Relaxed structures: Zn0.4375Cd0.5625Se/Cd0.6875Mg0.3125S on Zn0.5Cd0.5Se(001)

Each layer is strained to the substrate's lattice, and an alloy is one quasirandom cell.

Bulk Cd0.6875Mg0.3125S, strained in its (001) plane (11 Cd, 5 Mg and 16 S atoms), relaxed in r2SCAN+rVV10:
32
Lattice="8.317 0 0 0 8.317 0 0 0 11.3132" pbc="T T T"
Cd 4.166 4.178 0.635
Cd 8.314 4.173 0.652
Mg 4.159 8.305 0.656
Cd 8.31 8.301 0.667
S 2.084 4.158 2.088
S 6.236 4.162 2.1
S 2.137 8.314 2.053
S 6.172 8.311 2.061
Cd 2.098 2.069 3.536
Cd 6.217 2.069 3.534
Cd 2.1 6.244 3.537
Cd 6.218 6.246 3.536
S 4.159 2.132 5.031
S 8.315 2.081 4.969
S 4.163 6.175 5.022
S 8.313 6.238 4.959
Mg 4.171 4.158 6.417
Cd 8.298 4.164 6.435
Cd 4.174 8.308 6.404
Cd 8.302 8.314 6.415
S 2.141 4.219 7.797
S 2.081 8.262 7.835
S 6.236 0 7.891
S 6.171 4.159 7.855
Cd 2.104 2.091 9.193
Mg 6.224 2.082 9.187
Mg 2.094 6.235 9.196
Mg 6.223 6.235 9.193
S 8.264 2.079 10.535
S 0 6.236 10.481
S 4.158 6.302 10.54
S 4.223 2.021 10.6

A superlattice of the two layers (32 Cd, 6 Mg, 24 S, 24 Se and 10 Zn atoms), relaxed in r2SCAN:
96
Lattice="8.317 0 0 0 8.317 0 0 0 34.8045" pbc="T T T"
Zn 0.028 0.026 0.689
Cd 4.126 0.022 0.712
Zn 0.027 4.13 0.703
Cd 4.121 4.136 0.75
Se 6.352 0 2.088
Se 6.362 4.159 2.129
Se 1.96 0.096 2.191
Se 1.943 4.051 2.236
Zn 2.004 2.051 3.665
Cd 6.291 2.06 3.708
Cd 2.019 6.251 3.692
Cd 6.309 6.258 3.704
Se 4.023 2.074 5.059
Se 0.123 1.956 5.231
Se 4.16 6.235 5.212
Se 0.007 6.353 5.38
Cd 0.035 4.108 6.731
Cd 4.093 4.102 6.746
Zn 0.036 0.041 6.768
Cd 4.104 0.048 6.755
Se 6.347 0.123 8.165
Se 1.951 0.002 8.299
Se 6.238 4.042 8.267
Se 2.049 4.158 8.401
Zn 2.013 2.054 9.677
Zn 6.313 2.054 9.667
Zn 2.006 6.264 9.681
Cd 6.314 6.268 9.672
Se 4.162 2.044 10.874
Se 4.043 6.255 11.006
Se 0.004 2.075 11.124
Se 0.121 6.239 11.251
Zn 0.034 0.038 12.54
Zn 0.035 4.118 12.545
Cd 4.103 4.101 12.499
Cd 4.106 0.042 12.553
Se 6.342 0.006 13.919
Se 6.324 4.151 13.912
Se 1.959 0.12 14.061
Se 1.976 4.024 14.058
Zn 2.046 2.066 15.544
Cd 6.253 2.079 15.531
Cd 2.058 6.231 15.501
Cd 6.265 6.237 15.505
Se 4.044 2.013 16.976
Se 0.1 2.076 17.023
Se 0.001 6.243 17.126
Se 4.161 6.305 17.078
Mg 4.136 0.029 18.604
Cd 4.138 4.13 18.552
Cd 0.015 0.035 18.681
Cd 0.019 4.129 18.656
S 6.151 0.031 20
S 6.21 4.13 20.028
S 2.164 0.012 20.051
S 2.108 4.148 20.081
Cd 6.211 6.243 21.441
Cd 2.111 2.075 21.535
Cd 6.211 2.077 21.515
Cd 2.11 6.243 21.505
S 8.313 2.083 22.937
S 8.298 6.241 22.887
S 4.169 2.139 23.019
S 4.184 6.175 22.967
Mg 4.176 4.173 24.366
Cd 8.299 4.179 24.384
Cd 4.182 8.3 24.356
Cd 8.301 8.304 24.366
S 2.151 4.228 25.733
S 6.238 0 25.839
S 6.166 4.166 25.793
S 2.087 8.254 25.778
Cd 2.122 2.093 27.122
Mg 6.213 2.091 27.107
Mg 2.112 6.232 27.133
Mg 6.211 6.233 27.119
S 8.259 2.088 28.424
S 8.316 6.232 28.36
S 4.235 2.022 28.544
S 4.167 6.304 28.479
Cd 8.306 4.181 29.845
Cd 8.304 8.298 29.839
Cd 4.183 4.183 29.895
Mg 4.177 8.303 29.907
S 2.112 8.307 31.233
S 2.06 4.17 31.289
S 6.272 4.185 31.343
S 6.211 8.29 31.284
Cd 2.029 2.065 32.698
Cd 6.298 2.064 32.727
Cd 2.032 6.254 32.732
Cd 6.306 6.255 32.811
S 4.152 2.088 34.07
S 4.138 6.228 34.13
S 0.017 2.076 34.264
S 0.043 6.24 34.326
